Relaxed structures from a DFT study of CH3C(O)O adsorbed on Ru(10-15)

They can include metastable forms and reference structures, such as a clean host or a free molecule. Learned potentials proposed many of the starting structures, and made any amorphous part.

A slab (C2H3O2Ru80), relaxed in rev-vdW-DF2 with the first 40 atoms held:
87
Lattice="12.5651 0 0 -1.1695 10.7792 0 0 0 25" pbc="T T F"
Ru 6.883 0.747 6
Ru 6.591 3.442 6
Ru 6.299 6.136 6
Ru 6.006 8.831 6
Ru 0.308 0.034 6.134
Ru 0.016 2.728 6.134
Ru -0.276 5.423 6.134
Ru -0.569 8.118 6.134
Ru 4.544 1.856 6.803
Ru 4.252 4.551 6.803
Ru 3.96 7.246 6.803
Ru 3.667 9.941 6.803
Ru 10.535 1.143 6.937
Ru 10.242 3.838 6.937
Ru 9.95 6.533 6.937
Ru 9.657 9.227 6.937
Ru 2.498 0.271 7.607
Ru 2.205 2.966 7.607
Ru 1.913 5.661 7.607
Ru 1.621 8.355 7.607
Ru 8.196 2.252 7.741
Ru 7.903 4.947 7.741
Ru 7.611 7.642 7.741
Ru 7.318 10.337 7.741
Ru 0.159 1.381 8.411
Ru -0.134 4.075 8.411
Ru -0.426 6.77 8.411
Ru -0.718 9.465 8.411
Ru 6.149 0.667 8.544
Ru 5.857 3.362 8.544
Ru 5.564 6.057 8.544
Ru 5.272 8.752 8.544
Ru 10.385 2.49 9.214
Ru 10.092 5.185 9.214
Ru 9.8 7.88 9.214
Ru 9.508 10.574 9.214
Ru 3.81 1.777 9.348
Ru 3.518 4.471 9.348
Ru 3.225 7.166 9.348
Ru 2.933 9.861 9.348
Ru 8.349 0.906 10.008
Ru 8.056 3.599 10.008
Ru 7.764 6.296 10.011
Ru 7.472 8.992 10.008
Ru 1.768 0.188 10.114
Ru 1.475 2.889 10.114
Ru 1.182 5.581 10.113
Ru 0.89 8.275 10.113
Ru 6.002 2.016 10.795
Ru 5.711 4.711 10.795
Ru 5.417 7.404 10.795
Ru 5.126 10.099 10.793
Ru 11.966 1.298 10.937
Ru 11.685 3.996 10.939
Ru 11.101 9.383 10.939
Ru 11.397 6.69 10.956
Ru 3.928 0.428 11.645
Ru 3.636 3.12 11.646
Ru 3.343 5.815 11.647
Ru 3.05 8.511 11.646
Ru 9.628 2.41 11.737
Ru 9.343 5.105 11.719
Ru 9.051 7.797 11.719
Ru 8.752 10.491 11.736
Ru 1.583 1.533 12.318
Ru 1.29 4.229 12.324
Ru 0.999 6.923 12.324
Ru 0.705 9.618 12.324
Ru 7.551 0.821 12.468
Ru 7.259 3.516 12.468
Ru 6.964 6.21 12.471
Ru 6.674 8.905 12.468
Ru 11.896 2.63 13.085
Ru 11.621 5.356 13.123
Ru 11.33 8.04 13.123
Ru 11.014 10.762 13.085
Ru 5.324 1.941 13.231
Ru 5.033 4.637 13.229
Ru 4.74 7.331 13.229
Ru 4.446 10.026 13.229
O 11.032 5.517 15.081
O 10.794 7.76 15.082
C 10.697 6.616 15.639
H 9.021 6.452 16.923
C 10.114 6.555 17.02
H 10.493 5.682 17.563
H 10.321 7.481 17.567

A slab (C2H3O2Ru80), relaxed in rev-vdW-DF2 with the first 40 atoms held:
87
Lattice="12.5651 0 0 -1.1695 10.7792 0 0 0 25" pbc="T T F"
Ru 6.883 0.747 6
Ru 6.591 3.442 6
Ru 6.299 6.136 6
Ru 6.006 8.831 6
Ru 0.308 0.034 6.134
Ru 0.016 2.728 6.134
Ru -0.276 5.423 6.134
Ru -0.569 8.118 6.134
Ru 4.544 1.856 6.803
Ru 4.252 4.551 6.803
Ru 3.96 7.246 6.803
Ru 3.667 9.941 6.803
Ru 10.535 1.143 6.937
Ru 10.242 3.838 6.937
Ru 9.95 6.533 6.937
Ru 9.657 9.227 6.937
Ru 2.498 0.271 7.607
Ru 2.205 2.966 7.607
Ru 1.913 5.661 7.607
Ru 1.621 8.355 7.607
Ru 8.196 2.252 7.741
Ru 7.903 4.947 7.741
Ru 7.611 7.642 7.741
Ru 7.318 10.337 7.741
Ru 0.159 1.381 8.411
Ru -0.134 4.075 8.411
Ru -0.426 6.77 8.411
Ru -0.718 9.465 8.411
Ru 6.149 0.667 8.544
Ru 5.857 3.362 8.544
Ru 5.564 6.057 8.544
Ru 5.272 8.752 8.544
Ru 10.385 2.49 9.214
Ru 10.092 5.185 9.214
Ru 9.8 7.88 9.214
Ru 9.508 10.574 9.214
Ru 3.81 1.777 9.348
Ru 3.518 4.471 9.348
Ru 3.225 7.166 9.348
Ru 2.933 9.861 9.348
Ru 8.345 0.905 10.013
Ru 8.049 3.6 10.018
Ru 7.76 6.296 10.012
Ru 7.474 8.991 10.007
Ru 1.769 0.191 10.115
Ru 1.48 2.886 10.116
Ru 1.183 5.582 10.114
Ru 0.891 8.276 10.115
Ru 6.003 2.013 10.78
Ru 5.71 4.712 10.78
Ru 5.416 7.402 10.79
Ru 5.123 10.102 10.79
Ru 11.968 1.299 10.936
Ru 11.671 3.992 10.937
Ru 11.382 6.689 10.935
Ru 11.091 9.383 10.935
Ru 3.931 0.433 11.643
Ru 3.649 3.123 11.648
Ru 3.348 5.81 11.643
Ru 9.619 2.409 11.745
Ru 9.327 5.1 11.746
Ru 9.04 7.795 11.746
Ru 3.046 8.51 11.652
Ru 8.747 10.495 11.746
Ru 1.579 1.535 12.323
Ru 1.284 4.226 12.323
Ru 0.99 6.923 12.325
Ru 0.7 9.617 12.326
Ru 7.541 0.819 12.469
Ru 7.249 3.514 12.466
Ru 6.956 6.209 12.469
Ru 6.676 8.905 12.464
Ru 11.889 2.653 13.082
Ru 11.595 5.348 13.08
Ru 11.298 8.042 13.079
Ru 11.011 10.738 13.079
Ru 4.737 7.357 13.222
Ru 4.45 10 13.222
Ru 5.281 1.919 13.277
Ru 4.984 4.65 13.277
O 5.277 2.163 15.322
O 5.035 4.409 15.322
C 5.177 3.288 15.916
C 5.263 3.296 17.415
H 6.324 3.374 17.7
H 4.868 2.361 17.826
H 4.732 4.162 17.826
